Relaxed surfaces of BaY2MgO5 (Pnma)

Miller indices refer to the conventional cell with roughly a = 12.3 Å, b = 5.7 Å, c = 7.1 Å. A slab's termination, or an adsorbate's site, needn't be the most stable one. Unless it was free, the lattice is the bulk crystal's, which may come from another functional.

A (100) slab (4 Ba, 4 Mg, 20 O and 8 Y atoms), relaxed in r2SCAN+rVV10:
36
Lattice="5.6851 0 0 0 7.0595 0 0 0 26.4428" pbc="T T F"
O 0.052 6.023 8.025
O 2.79 6.023 8.025
Y 1.421 0.634 8.23
O 1.421 2.878 8.163
Ba 4.264 3.13 8.39
Mg 1.421 4.781 8.662
Y 4.264 6.244 9.57
O 2.875 1.087 9.907
O 5.653 1.087 9.907
O 2.849 4.442 10.359
O 5.679 4.442 10.359
Y 1.421 2.716 10.719
Mg 4.264 1.351 11.397
Ba 1.421 6.498 11.971
O 4.264 6.542 11.983
Y 4.264 4.264 12.295
O 2.876 2.347 12.446
O 5.651 2.347 12.446
O 0.034 4.712 13.996
O 2.809 4.712 13.996
Y 1.421 2.796 14.148
O 1.421 0.518 14.46
Ba 4.264 0.561 14.472
Mg 1.421 5.708 15.045
Y 4.264 4.344 15.724
O 0.006 2.617 16.084
O 2.836 2.617 16.084
O 0.032 5.973 16.536
O 2.81 5.973 16.536
Y 1.421 0.816 16.873
Mg 4.264 2.279 17.781
Ba 1.421 3.929 18.053
Y 4.264 6.425 18.213
O 4.264 4.181 18.28
O 2.895 1.036 18.418
O 5.633 1.036 18.418

A (210) slab (12 Ba, 12 Mg, 60 O and 24 Y atoms), relaxed in r2SCAN+rVV10 with the first 36 atoms held:
108
Lattice="7.0595 0 0 0 16.7345 0 0 0 27.9454" pbc="T T F"
O 1.007 0.734 12.102
Ba 0.546 7.01 12.071
O 2.523 9.101 12.102
Ba 2.984 15.377 12.071
O 4.536 1.191 12.464
Ba 6.514 3.283 12.494
O 6.053 9.559 12.464
Ba 4.076 11.65 12.494
O 4.712 5.724 12.863
O 5.877 14.091 12.863
Y 4.397 7.976 12.966
Y 6.193 16.343 12.966
O 2.348 2.592 13.837
O 1.182 10.96 13.837
Y 2.797 4.841 13.937
Y 0.733 13.208 13.937
Mg 1.344 0.88 14.143
Mg 2.186 9.247 14.143
O 0.512 5.089 14.167
O 2.523 7.201 14.154
O 3.018 13.456 14.167
O 1.007 15.568 14.154
O 6.548 1.341 14.57
Mg 5.716 5.55 14.593
O 6.053 7.596 14.582
O 4.041 9.708 14.57
Mg 4.874 13.917 14.593
O 4.536 15.964 14.582
Y 4.263 1.589 14.8
Y 6.327 9.956 14.8
O 4.712 3.837 14.9
O 5.877 12.205 14.9
Y 0.867 6.821 15.77
Y 2.663 15.188 15.77
O 2.348 0.706 15.874
O 1.182 9.073 15.874
Ba 2.901 3.144 7.98
O 0.883 4.575 8.006
Ba 0.628 11.512 7.98
O 2.647 12.943 8.006
O 4.701 4.908 8.31
Ba 6.622 6.809 8.326
O 5.888 13.275 8.31
Ba 3.967 15.176 8.326
O 6.066 1.236 8.679
O 4.523 9.603 8.679
Y 6.263 3.419 8.882
Y 4.326 11.786 8.882
O 2.982 0.61 9.759
O 0.548 8.977 9.759
Y 0.717 0.32 9.88
O 2.285 6.554 9.862
Y 2.813 8.687 9.88
O 1.244 14.921 9.862
O 1.078 2.747 10.05
Mg 1.35 4.825 10.036
O 2.451 11.114 10.05
Mg 2.18 13.193 10.036
Mg 4.832 1.009 10.266
Mg 5.758 9.376 10.266
O 4.52 3.064 10.402
O 6.07 11.432 10.402
O 6.55 5.201 10.468
O 4.039 13.569 10.468
Y 4.247 5.483 10.608
Y 6.342 13.851 10.608
O 4.779 7.693 10.729
O 5.811 16.06 10.729
Y 2.704 2.334 11.607
Y 0.825 10.701 11.607
O 2.384 4.558 11.723
O 1.145 12.925 11.723
Ba 0.515 3.244 16.212
Ba 3.014 11.611 16.212
O 2.533 5.226 16.27
O 0.997 13.594 16.27
O 6.099 5.662 16.658
Ba 4.007 7.77 16.683
O 4.491 14.03 16.658
Ba 6.582 16.137 16.683
O 4.672 1.872 17.004
O 5.918 10.239 17.004
Y 4.325 4.155 17.216
Y 6.264 12.522 17.216
O 1.195 7.146 17.922
O 2.335 15.513 17.922
Y 2.735 0.96 18.035
Y 0.795 9.328 18.035
O 2.475 3.337 18.443
O 1.055 11.705 18.443
O 0.532 1.286 18.607
O 4.166 5.952 18.624
O 2.998 9.653 18.607
O 6.424 14.32 18.624
Mg 5.647 1.611 18.686
Mg 2.286 5.701 18.692
Mg 4.942 9.979 18.686
Mg 1.244 14.068 18.692
O 6.026 3.584 18.828
O 4.563 11.952 18.828
Y 6.315 6.279 18.912
Y 4.275 14.646 18.912
O 4.487 0.119 19.136
O 6.103 8.486 19.136
Y 0.823 3.222 19.785
Y 2.707 11.589 19.785
O 0.908 5.295 20.019
O 2.622 13.663 20.019

A (011) slab (12 Ba, 12 Mg, 60 O and 24 Y atoms), relaxed in r2SCAN+rVV10:
108
Lattice="9.0641 0 0 0 12.2785 0 0 0 28.5555" pbc="T T F"
Mg 3.233 1.699 8.144
Mg 7.765 4.44 8.144
O 1.563 0.891 8.191
O 6.095 5.249 8.191
O 6.232 8.766 8.335
O 1.7 9.652 8.335
Ba 8.778 7.774 8.37
Ba 4.246 10.643 8.37
O 4.877 1.211 8.921
O 0.345 4.928 8.921
O 7.478 2.823 9.149
O 2.946 3.316 9.149
O 2.937 6.987 9.175
Y 5.173 7.041 9.221
Y 0.641 11.377 9.221
O 7.469 11.43 9.175
Y 0.671 2.595 9.381
Y 5.203 3.544 9.381
Y 6.792 0.839 10.352
Y 2.26 5.3 10.352
Y 2.188 8.68 10.363
Y 6.72 9.738 10.363
O 4.498 8.965 10.535
O 9.03 9.453 10.535
O 0.084 0.874 10.646
O 4.616 5.265 10.646
O 6.976 7.32 10.645
O 2.444 11.098 10.645
O 0.987 6.937 11.309
O 5.519 11.48 11.309
Ba 3.271 1.18 11.417
O 5.639 2.755 11.419
O 1.107 3.384 11.419
Ba 7.804 4.959 11.417
Mg 8.407 7.998 11.8
Mg 3.875 10.42 11.8
Mg 9.032 1.862 12.351
Mg 4.499 4.278 12.351
O 2.722 8.933 12.683
O 7.254 9.485 12.683
O 7.389 0.813 12.768
O 2.857 5.326 12.768
Ba 5.14 7.377 12.815
Ba 0.608 11.041 12.815
O 1.44 1.249 13.496
O 5.972 4.891 13.496
O 8.32 6.942 13.506
O 3.788 11.476 13.506
O 3.916 2.778 13.636
O 8.448 3.361 13.636
Y 1.624 7.039 13.586
Y 6.156 11.379 13.586
Y 6.245 2.528 13.715
Y 1.713 3.611 13.715
Y 7.65 8.668 14.841
Y 3.118 9.75 14.841
O 0.916 8.918 14.92
O 5.448 9.5 14.92
O 5.575 0.803 15.049
Y 3.207 0.9 14.969
Y 7.739 5.239 14.969
O 1.043 5.336 15.049
O 3.391 7.388 15.06
O 7.923 11.03 15.06
Ba 8.755 1.237 15.74
Ba 4.223 4.902 15.74
O 6.506 6.952 15.787
O 1.974 11.466 15.787
O 2.109 2.794 15.872
O 6.641 3.346 15.872
Mg 4.864 8.001 16.205
Mg 0.332 10.417 16.205
Mg 5.488 1.859 16.756
Mg 0.956 4.28 16.756
Ba 1.56 7.319 17.139
O 8.256 8.895 17.136
O 3.724 9.523 17.136
Ba 6.092 11.099 17.139
O 3.844 0.798 17.246
O 8.376 5.341 17.246
O 6.92 1.181 17.91
O 2.388 4.959 17.91
O 4.747 7.014 17.909
O 0.215 11.404 17.909
O 0.333 2.826 18.02
O 4.865 3.313 18.02
Y 2.643 2.54 18.193
Y 7.175 3.599 18.193
Y 7.103 6.978 18.204
Y 2.571 11.439 18.204
Y 4.16 8.735 19.174
Y 8.692 9.683 19.174
Y 8.723 0.902 19.334
Y 4.191 5.238 19.334
O 1.894 0.848 19.38
O 6.426 5.291 19.38
O 6.417 8.962 19.407
O 1.885 9.456 19.407
O 9.018 7.35 19.635
O 4.486 11.068 19.635
Ba 5.117 1.635 20.186
O 7.663 2.627 20.221
O 3.131 3.512 20.221
Ba 0.585 4.504 20.186
O 3.269 7.03 20.365
Mg 1.598 7.839 20.411
Mg 6.13 10.579 20.411
O 7.801 11.388 20.365

A (112) slab (16 Ba, 16 Mg, 80 O and 32 Y atoms), relaxed in r2SCAN+rVV10:
144
Lattice="13.3836 0 0 4.8299 12.6394 0 0 0 27.543" pbc="T T F"
O 0.948 1.697 8.238
O 4.327 9.995 8.232
O 13.398 8.24 8.287
O 9.918 9.916 8.376
Mg 5.703 2.441 8.484
O 4.254 3.614 8.583
O 8.727 5.819 8.64
O 14.241 5.075 8.78
Y 2.88 1.839 8.929
Ba 9.612 3.278 8.866
Y 8.937 8.049 8.869
O 5.03 0.714 9.011
O 13.371 11.633 9.038
Y 12.05 9.678 9.083
Ba 15.58 9.198 9.163
Ba 4.955 12.04 9.226
Mg 5.386 8.818 9.263
O 11.496 1.469 9.394
Y 13.247 3.245 9.365
Y 2.92 5.208 9.523
O 4.51 7.004 9.489
Mg 14.992 12.58 9.549
O 7.2 2.65 9.606
O 7.328 9.4 9.598
Y 13.06 6.677 9.733
O 10.93 7.636 9.752
Y 8.927 11.259 9.768
O 11.578 4.776 9.983
Ba 6.499 5.381 9.963
Y 7.175 0.37 10.079
Mg 9.942 5.936 10.212
O 2.041 3.173 10.413
O 2.643 0.361 10.601
O 10.969 11.155 10.664
O 15.254 6.787 10.836
O 16.102 11.535 10.786
O 9.233 1.02 10.964
O 13.141 8.98 10.958
O 8.587 7.276 11.068
O 5.001 9.262 11.199
Mg 1.255 1.717 11.54
O 9.253 4.489 11.474
O 4.076 4.967 11.479
O 12.965 2.808 11.62
Y 11.52 1.035 11.719
Y 3.926 7.375 11.717
Ba 4.552 2.402 11.899
Y 7.151 8.919 11.931
O 8.627 10.693 11.968
O 0.239 0.083 12.157
Mg 14.181 7.891 12.179
O 6.753 0.806 12.272
Y 8.324 2.586 12.304
Y 11.508 4.435 12.333
O 12.875 6.297 12.295
Ba 10.836 8.544 12.294
Ba 13.81 11.006 12.355
Mg 10.311 11.719 12.432
O 6.114 6.858 12.487
O 15.887 8.902 12.645
Y 17.378 10.651 12.639
Ba 15.044 4.628 12.837
Y 8.208 5.958 12.903
Y 7.215 12.224 12.93
O 6.768 4.125 12.961
Mg 5.071 5.23 13.127
O 2.258 1.949 13.193
O 10.461 2.483 13.151
O 6.193 10.353 13.519
O 16.002 12.349 13.608
O 11.382 10.774 13.746
O 4.485 0.23 13.792
O 10.41 6.006 13.751
O 8.343 8.101 13.797
O 3.723 6.527 13.935
O 13.532 8.523 14.024
Mg 9.824 1.007 14.416
O 4.434 3.753 14.392
O 12.637 4.287 14.35
Y 6.687 0.278 14.64
O 8.126 2.111 14.582
Y 12.509 6.652 14.613
Ba 13.235 1.608 14.706
Y 15.73 8.225 14.904
O 3.838 9.973 14.898
Mg 9.414 7.156 15.111
O 13.611 12.018 15.056
Y 3.387 1.801 15.21
Y 6.571 3.65 15.239
Ba 5.915 7.87 15.188
Ba 8.889 10.331 15.249
O 6.85 12.578 15.248
O 8.141 5.43 15.271
O 14.656 6.153 15.386
Mg 5.544 10.984 15.364
Ba 10.343 3.834 15.644
O 11.098 8.182 15.575
Y 12.574 9.957 15.612
Y 3.375 5.201 15.824
Y 15.799 11.5 15.826
O 1.929 3.428 15.923
Mg 13.639 4.519 16.003
O 10.819 1.269 16.064
O 5.642 1.747 16.069
O 14.724 9.614 16.344
O 11.138 11.6 16.475
O 5.662 5.217 16.579
O 6.584 9.896 16.585
O 17.855 12.088 16.707
O 3.623 7.34 16.757
O 12.252 5.875 16.942
O 8.756 7.72 16.879
O 12.854 3.063 17.13
Mg 4.953 0.3 17.331
Y 7.72 5.866 17.464
Ba 8.396 0.855 17.58
O 3.317 1.46 17.56
Y 10.798 7.616 17.775
O 8.795 11.24 17.791
Y 6.665 12.199 17.81
O 7.694 3.586 17.937
O 12.397 9.476 17.945
Y 11.975 1.029 18.02
Mg 4.732 6.295 17.994
O 3.399 4.767 18.149
O 15.215 11.871 18.054
Y 1.648 2.991 18.178
Ba 14.77 6.835 18.317
Mg 14.338 10.058 18.28
Ba 4.145 9.677 18.38
O 9.865 5.522 18.532
O 6.354 7.243 18.505
Y 7.675 9.198 18.46
Y 12.015 4.397 18.614
Ba 5.283 2.958 18.677
Y 10.788 10.826 18.674
O 0.654 1.161 18.763
O 6.168 0.418 18.903
O 10.64 2.622 18.96
Mg 9.192 3.795 19.059
O 9.807 8.959 19.167
O 13.947 4.54 19.305
O 15.398 8.881 19.311
O 6.327 10.635 19.256

A (010) slab (8 Ba, 8 Mg, 40 O and 16 Y atoms), relaxed in r2SCAN+rVV10:
72
Lattice="7.0595 0 0 0 12.2785 0 0 0 27.2362" pbc="T T F"
O 0.023 5.262 8.356
O 3.507 11.401 8.356
O 4.044 2.549 8.504
O 6.545 8.688 8.504
Ba 4.572 4.967 8.87
Ba 6.017 11.106 8.87
O 0.507 1.484 9.074
O 3.022 7.623 9.074
Y 2.799 0.944 9.348
Y 0.73 7.084 9.348
Mg 5.662 1.951 9.379
Mg 4.928 8.09 9.379
Y 0.927 3.706 9.509
Y 2.602 9.845 9.509
O 6.095 3.461 10.603
O 4.494 9.6 10.603
O 4.782 0.794 10.691
O 5.807 6.933 10.691
O 1.284 5.418 10.904
O 2.245 11.557 10.904
O 2.385 2.719 10.972
O 1.144 8.858 10.972
Ba 0.516 1.173 12.17
Y 4.384 2.57 12.163
Y 6.328 5.256 12.202
Ba 3.014 7.312 12.17
Y 6.205 8.71 12.163
Y 4.261 11.395 12.202
Mg 2.208 4.283 12.282
O 4.08 4.865 12.251
Mg 1.322 10.422 12.282
O 6.509 11.004 12.251
O 6.157 3.303 13.501
O 4.432 9.442 13.501
O 4.697 0.835 13.586
O 5.892 6.974 13.586
O 2.628 2.836 13.735
O 1.168 5.305 13.65
O 0.902 8.976 13.735
O 2.362 11.444 13.65
Y 2.798 0.883 15.035
O 0.55 1.274 14.985
Mg 5.737 1.856 14.954
Y 0.732 7.023 15.035
O 2.98 7.414 14.985
Mg 4.852 7.996 14.954
Y 0.854 3.569 15.073
Ba 4.046 4.966 15.066
Y 2.676 9.708 15.073
Ba 6.543 11.106 15.066
O 4.814 0.721 16.332
O 5.915 3.42 16.264
O 5.775 6.86 16.332
O 4.674 9.559 16.264
O 1.252 5.346 16.545
O 2.277 11.485 16.545
O 2.565 2.679 16.633
O 0.965 8.818 16.633
Y 4.457 2.433 17.727
Y 6.132 8.573 17.727
Mg 2.132 4.189 17.857
Y 6.329 5.195 17.889
Mg 1.398 10.328 17.857
Y 4.26 11.334 17.889
O 4.037 4.655 18.163
O 6.552 10.794 18.163
Ba 1.042 1.172 18.366
Ba 2.488 7.312 18.366
O 0.515 3.59 18.732
O 3.015 9.73 18.732
O 3.552 0.877 18.88
O 7.037 7.017 18.88

A (001) slab (8 Ba, 8 Mg, 40 O and 16 Y atoms), relaxed in r2SCAN+rVV10 with the first 27 atoms held:
72
Lattice="5.6851 0 0 0 12.2785 0 0 0 29.7322" pbc="T T F"
Mg 4.264 8.005 12.883
O 2.876 0.818 13.044
O 5.652 0.818 13.044
O 2.865 9.5 13.22
O 5.663 9.5 13.22
Y 1.421 2.541 13.36
Y 1.421 11.378 13.494
O 1.421 4.901 13.715
Ba 4.264 4.916 13.681
O 4.264 7.377 14.738
Ba 1.421 7.363 14.773
Y 4.264 0.9 14.96
Y 4.264 9.738 15.094
O 0.023 2.779 15.233
O 2.82 2.779 15.233
O 0.033 11.461 15.409
O 2.81 11.461 15.409
Mg 1.421 4.273 15.571
Mg 1.421 10.412 16.412
O 0.033 5.321 16.574
O 2.81 5.321 16.574
O 0.023 8.918 16.75
O 2.82 8.918 16.75
Y 4.264 3.598 16.889
Y 4.264 7.039 17.024
Ba 1.421 1.224 17.21
O 4.264 1.238 17.245
Y 4.264 1.028 8.15
Y 4.264 9.88 8.191
O 2.89 11.471 8.337
O 5.637 11.471 8.337
O 0.025 2.678 8.39
O 2.818 2.678 8.39
Mg 1.421 4.094 8.516
Mg 1.421 10.431 9.194
O 0.041 5.324 9.522
O 2.802 5.324 9.522
O 2.883 8.91 9.59
O 5.645 8.91 9.59
Y 4.264 3.66 9.804
Y 4.264 6.976 10.042
Ba 1.421 1.218 10.162
O 4.264 1.163 10.279
O 1.421 10.968 11.146
Ba 4.264 11.083 11.346
Y 1.421 5.224 11.392
Y 1.421 8.697 11.486
O 2.869 3.379 11.736
O 5.659 3.379 11.736
O 2.886 6.98 11.853
O 5.641 6.98 11.853
Mg 4.264 1.913 12.064
O 1.421 11.107 18.203
Ba 4.264 11.014 18.319
Y 1.421 5.26 18.466
Y 1.421 8.648 18.603
O 2.855 3.352 18.738
O 5.673 3.352 18.738
O 2.866 6.924 19.001
O 5.662 6.924 19.001
Mg 4.264 1.784 19.178
O 0.05 0.858 20.111
O 2.792 0.858 20.111
Mg 4.264 8.265 20.246
O 0.049 9.578 20.152
O 2.794 9.578 20.152
Y 1.421 2.578 20.261
Y 1.421 11.367 20.321
Ba 4.264 5.042 20.619
O 1.421 4.747 20.885
Ba 1.421 7.282 21.661
O 4.264 7.108 21.804

A (210) slab (12 Ba, 12 Mg, 60 O and 24 Y atoms), relaxed in r2SCAN+rVV10:
108
Lattice="7.0595 0 0 0 16.7345 0 0 0 28.6757" pbc="T T F"
O 0.396 4.689 7.872
O 3.134 13.056 7.872
Ba 6.832 6.99 8.256
Ba 3.757 15.357 8.256
O 6.021 1.067 8.69
O 4.569 9.434 8.69
Y 6.236 3.232 8.817
Y 4.353 11.599 8.817
O 2.413 6.423 9.588
O 1.116 14.791 9.588
Mg 1.34 4.726 9.736
Mg 2.189 13.093 9.736
Y 0.675 0.248 9.856
Y 2.855 8.616 9.856
O 2.947 0.451 9.963
O 0.582 8.818 9.963
O 0.879 2.706 10.062
O 2.651 11.074 10.062
Mg 4.81 0.958 10.282
O 4.487 3.155 10.274
O 6.447 5.237 10.299
Mg 5.779 9.325 10.282
O 6.102 11.523 10.274
O 4.142 13.605 10.299
Y 4.212 5.461 10.734
Y 6.378 13.828 10.734
O 4.743 7.655 10.788
O 5.846 16.022 10.788
Y 2.662 2.326 11.474
Y 0.868 10.694 11.474
O 2.289 4.578 11.662
O 1.241 12.945 11.662
Ba 0.544 6.947 12.02
Ba 2.985 15.314 12.02
O 0.997 0.697 12.068
O 2.533 9.064 12.068
O 4.557 1.243 12.372
Ba 6.543 3.278 12.431
O 6.033 9.61 12.372
Ba 4.046 11.645 12.431
O 4.679 5.69 12.876
O 5.91 14.057 12.876
Y 4.422 7.991 12.97
Y 6.167 16.358 12.97
O 2.371 2.582 13.738
O 1.159 10.949 13.738
Y 2.781 4.803 13.938
Y 0.748 13.17 13.938
Mg 1.358 0.89 14.079
Mg 2.171 9.257 14.079
O 0.501 5.065 14.16
O 2.538 7.196 14.151
O 3.029 13.433 14.16
O 0.992 15.564 14.151
O 6.559 1.365 14.516
O 6.067 7.601 14.525
O 4.031 9.732 14.516
O 4.522 15.968 14.525
Mg 5.701 5.54 14.596
Mg 4.888 13.908 14.596
Y 4.278 1.627 14.738
Y 6.311 9.994 14.738
O 4.689 3.848 14.938
O 5.901 12.215 14.938
Y 0.893 6.806 15.706
Y 2.637 15.173 15.706
O 2.38 0.74 15.8
O 1.149 9.107 15.8
Ba 0.516 3.152 16.245
Ba 3.013 11.52 16.245
O 2.503 5.187 16.304
O 1.027 13.554 16.304
O 6.062 5.733 16.607
O 4.527 14.1 16.607
Ba 4.074 7.85 16.656
Ba 6.515 16.217 16.656
O 4.771 1.852 17.014
O 5.818 10.219 17.014
Y 4.398 4.103 17.202
Y 6.191 12.471 17.202
Y 2.848 0.969 17.942
O 1.213 7.142 17.888
Y 0.682 9.336 17.942
O 2.316 15.509 17.888
O 0.612 1.192 18.376
O 2.573 3.274 18.402
Mg 2.249 5.472 18.394
O 2.918 9.56 18.376
O 0.957 11.642 18.402
Mg 1.281 13.839 18.394
O 6.181 3.724 18.614
O 4.409 12.091 18.614
O 4.112 5.979 18.713
O 6.477 14.346 18.713
Y 6.384 6.181 18.82
Y 4.205 14.549 18.82
Mg 5.719 1.704 18.939
Mg 4.87 10.071 18.939
O 4.646 0.007 19.088
O 5.943 8.374 19.088
Y 0.823 3.198 19.858
Y 2.706 11.565 19.858
O 1.039 5.363 19.985
O 2.491 13.73 19.985
Ba 3.303 7.807 20.42
Ba 0.227 16.175 20.42
O 6.664 1.741 20.803
O 3.925 10.108 20.803

A (001) slab (8 Ba, 8 Mg, 40 O and 16 Y atoms), relaxed in r2SCAN+rVV10:
72
Lattice="5.6851 0 0 0 12.2785 0 0 0 28.8956" pbc="T T F"
O 4.264 7.649 7.844
Ba 1.421 7.221 8.167
Y 4.264 0.904 8.393
Y 4.264 9.734 8.424
O 0.008 2.617 8.633
O 2.835 2.617 8.633
O 2.883 11.436 8.596
O 5.644 11.436 8.596
Mg 1.421 3.925 8.737
Mg 1.421 10.49 9.492
O 0.099 5.341 9.611
O 2.744 5.341 9.611
O 0.053 8.893 9.899
O 2.79 8.893 9.899
Y 4.264 3.646 9.978
Y 4.264 7.005 10.116
Ba 1.421 1.193 10.421
O 4.264 1.148 10.525
O 1.421 11 11.431
Ba 4.264 11.063 11.548
Y 1.421 5.232 11.621
Y 1.421 8.691 11.781
O 2.869 3.401 11.927
O 5.658 3.401 11.927
O 2.885 6.944 12.037
O 5.643 6.944 12.037
Mg 4.264 1.921 12.285
Mg 4.264 7.976 13.082
O 2.872 0.838 13.287
O 5.655 0.838 13.287
O 2.863 9.472 13.446
O 5.664 9.472 13.446
Y 1.421 2.572 13.582
Y 1.421 11.382 13.718
O 1.421 4.928 13.946
Ba 4.264 4.913 13.893
O 4.264 7.351 14.95
Ba 1.421 7.366 15.003
Y 4.264 0.896 15.177
Y 4.264 9.707 15.314
O 0.021 2.807 15.45
O 2.822 2.807 15.45
O 0.03 11.441 15.608
O 2.813 11.441 15.608
Mg 1.421 4.303 15.814
Mg 1.421 10.358 16.611
O 0.042 5.335 16.859
O 2.801 5.335 16.859
O 0.027 8.877 16.969
O 2.816 8.877 16.969
Y 4.264 3.588 17.115
Ba 1.421 1.216 17.347
Y 4.264 7.047 17.275
O 4.264 1.279 17.465
O 1.421 11.131 18.371
Ba 4.264 11.086 18.474
Y 1.421 5.273 18.779
Y 1.421 8.633 18.918
O 2.895 3.386 18.997
O 5.632 3.386 18.997
O 2.941 6.937 19.284
O 5.587 6.937 19.284
Mg 4.264 1.788 19.404
Mg 4.264 8.354 20.159
O 0.041 0.842 20.299
O 2.802 0.842 20.299
O 2.851 9.661 20.262
O 5.677 9.661 20.262
Y 1.421 2.545 20.472
Y 1.421 11.375 20.503
Ba 4.264 5.057 20.729
O 1.421 4.63 21.051

A (100) slab (8 Ba, 8 Mg, 40 O and 16 Y atoms), relaxed in r2SCAN+rVV10 with the first 42 atoms held:
72
Lattice="5.6851 0 0 0 7.0595 0 0 0 38.7213" pbc="T T F"
Y 4.264 4.263 12.321
O 2.876 2.348 12.403
O 5.652 2.348 12.403
O 0.033 4.712 14.039
O 2.81 4.712 14.039
Y 1.421 2.797 14.122
Ba 4.264 0.546 14.445
O 1.421 0.512 14.46
Mg 1.421 5.716 15.087
Y 4.264 4.397 15.762
O 2.865 2.523 16
O 5.663 2.523 16
O 0.023 6.053 16.582
O 2.82 6.053 16.582
Y 1.421 0.867 16.82
Mg 4.264 2.186 17.495
O 4.264 4.041 18.122
Ba 1.421 4.076 18.137
O 2.876 1.182 18.543
O 5.652 1.182 18.543
Y 4.264 6.327 18.46
O 0.033 5.877 20.179
O 2.81 5.877 20.179
Y 1.421 0.733 20.261
O 1.421 3.018 20.599
Ba 4.264 2.984 20.584
Mg 1.421 4.874 21.227
Y 4.264 6.193 21.901
O 2.865 1.007 22.14
O 5.663 1.007 22.14
O 0.023 4.536 22.721
O 2.82 4.536 22.721
Y 1.421 2.663 22.959
Mg 4.264 1.344 23.634
Ba 1.421 6.514 24.276
O 4.264 6.548 24.262
Y 4.264 4.263 24.6
O 2.876 2.348 24.682
O 5.652 2.348 24.682
O 0.033 4.712 26.318
O 2.81 4.712 26.318
Y 1.421 2.797 26.4
O 0.05 6.014 8.008
O 2.792 6.014 8.008
Y 1.421 0.624 8.212
O 1.421 2.875 8.157
Ba 4.264 3.129 8.378
Mg 1.421 4.78 8.649
Y 4.264 6.232 9.56
O 2.875 1.075 9.887
O 5.653 1.075 9.887
O 2.848 4.448 10.357
O 5.679 4.448 10.357
Y 1.421 2.715 10.69
Mg 4.264 1.347 11.371
Ba 1.421 6.497 11.962
O 4.264 6.534 11.976
O 1.421 0.525 26.745
Ba 4.264 0.563 26.759
Mg 1.421 5.712 27.35
Y 4.264 4.344 28.031
O 0.006 2.612 28.364
O 2.837 2.612 28.364
O 0.032 5.985 28.834
O 2.81 5.985 28.834
Y 1.421 0.827 29.162
Mg 4.264 2.28 30.072
Ba 1.421 3.93 30.343
Y 4.264 6.435 30.509
O 4.264 4.184 30.565
O 2.893 1.046 30.713
O 5.635 1.046 30.713
